Relaxed crystal structures

FeSb2S4 (Pnma), relaxed in r2SCAN:
{"group": "Pnma", "cell": {"a": 11.589, "b": 3.753, "c": 14.387}, "sites": [["Fe", "4c", 0.1818, 0.25, 0.1656], ["Sb", "4c", 0.0386, 0.25, 0.6183], ["Sb", "4c", 0.3576, 0.25, 0.4392], ["S", "4c", 0.0737, 0.25, 0.3077], ["S", "4c", 0.201, 0.25, 0.7257], ["S", "4c", 0.2711, 0.25, 0.0081], ["S", "4c", 0.4506, 0.25, 0.5951]]}

Bi2FeTe4 (Pnma), relaxed in r2SCAN:
{"group": "Pnma", "cell": {"a": 13.791, "b": 4.328, "c": 14.992}, "sites": [["Fe", "4c", 0.1655, 0.25, 0.194], ["Bi", "4c", 0.0864, 0.25, 0.605], ["Bi", "4c", 0.3731, 0.25, 0.4356], ["Te", "4c", 0.0546, 0.25, 0.3456], ["Te", "4c", 0.2244, 0.25, 0.7554], ["Te", "4c", 0.2508, 0.25, 0.0298], ["Te", "4c", 0.4644, 0.25, 0.6143]]}

Bi2FeS4 (Pnma), relaxed in r2SCAN:
{"group": "Pnma", "cell": {"a": 11.608, "b": 3.888, "c": 14.194}, "sites": [["Fe", "4c", 0.1792, 0.25, 0.1733], ["Bi", "4c", 0.0474, 0.25, 0.6115], ["Bi", "4c", 0.3591, 0.25, 0.4322], ["S", "4c", 0.074, 0.25, 0.3156], ["S", "4c", 0.2079, 0.25, 0.7337], ["S", "4c", 0.271, 0.25, 0.0172], ["S", "4c", 0.4559, 0.25, 0.5994]]}

FeAs2S4 (Pnma), relaxed in r2SCAN:
{"group": "Pnma", "cell": {"a": 11.373, "b": 3.508, "c": 14.68}, "sites": [["Fe", "4c", 0.1781, 0.25, 0.169], ["As", "4c", 0.0435, 0.25, 0.6334], ["As", "4c", 0.3483, 0.25, 0.4604], ["S", "4c", 0.072, 0.25, 0.3089], ["S", "4c", 0.193, 0.25, 0.7312], ["S", "4c", 0.2789, 0.25, 0.0069], ["S", "4c", 0.4454, 0.25, 0.5948]]}
